Relaxed structures: P4/nmm BaZrN2(001) on P42/mnm TiO2(100)

3 cells of BaZrN2(001) on 4 of TiO2(100), with [110] along [001]; the film is strained by +3.9% and +0.5% in the plane and −1.8% along its normal. The learned potential PET-MAD placed the film on the substrate, for up to three pairs of terminations. DFT then relaxed up to 6 Å on each side of the interface, with the rest of the substrate held and the rest of the film rigid, and the same atoms of each slab alone.

The strained slab of P4/nmm BaZrN2(001) alone (18 Ba, 36 N and 18 Zr atoms), relaxed in r2SCAN+rVV10:
72
Lattice="-5.9148 0 0 -2.9574 -9.175 0 0 0 35.84" pbc="T T F"
Ba -5.926 -8.498 6.844
Ba -2.972 -5.44 6.844
Ba -5.925 -2.381 6.844
N -3.011 -8.815 7.073
N -5.964 -5.757 7.073
N -3.013 -2.699 7.073
Zr -2.996 -8.716 9.03
Zr -5.953 -5.658 9.03
Zr -2.996 -2.599 9.03
N -7.428 -7.199 9.735
N -4.482 -7.201 9.733
N -4.47 -4.141 9.736
N -1.524 -4.143 9.732
N -4.482 -1.084 9.733
N -1.513 -1.082 9.736
Zr -5.954 -8.729 10.434
Zr -2.997 -5.67 10.434
Zr -5.955 -2.612 10.434
N -5.955 -8.734 12.409
N -2.997 -5.675 12.409
N -5.955 -2.617 12.409
Ba -2.998 -8.73 12.56
Ba -5.956 -5.672 12.56
Ba -2.998 -2.614 12.56
Ba -5.956 -8.73 15.1
Ba -2.998 -5.671 15.1
Ba -5.956 -2.613 15.1
N -2.999 -8.735 15.252
N -5.956 -5.677 15.252
N -2.999 -2.619 15.252
Zr -2.999 -8.734 17.232
Zr -5.957 -5.676 17.232
Zr -2.999 -2.618 17.232
N -7.435 -7.204 17.937
N -4.478 -7.205 17.935
N -4.477 -4.146 17.937
N -1.521 -4.147 17.935
N -4.478 -1.089 17.935
N -1.52 -1.087 17.937
Zr -5.956 -8.733 18.639
Zr -2.999 -5.674 18.639
Zr -5.956 -2.616 18.639
N -5.955 -8.734 20.619
N -2.997 -5.675 20.619
N -5.955 -2.617 20.619
Ba -2.998 -8.73 20.77
Ba -5.956 -5.672 20.77
Ba -2.998 -2.614 20.77
Ba -5.956 -8.73 23.309
Ba -2.998 -5.671 23.309
Ba -5.956 -2.613 23.309
N -2.999 -8.735 23.461
N -5.956 -5.677 23.461
N -2.999 -2.619 23.461
Zr -2.998 -8.736 25.438
Zr -5.956 -5.678 25.438
Zr -2.998 -2.619 25.438
N -7.435 -7.209 26.13
N -4.477 -7.21 26.131
N -4.477 -4.151 26.13
N -1.519 -4.152 26.131
N -4.477 -1.093 26.131
N -1.52 -1.093 26.13
Zr -5.955 -8.736 26.832
Zr -2.998 -5.678 26.832
Zr -5.955 -2.619 26.832
N -5.956 -8.744 28.796
N -2.999 -5.685 28.796
N -5.956 -2.627 28.796
Ba -2.99 -8.727 29.087
Ba -5.947 -5.669 29.087
Ba -2.99 -2.61 29.087
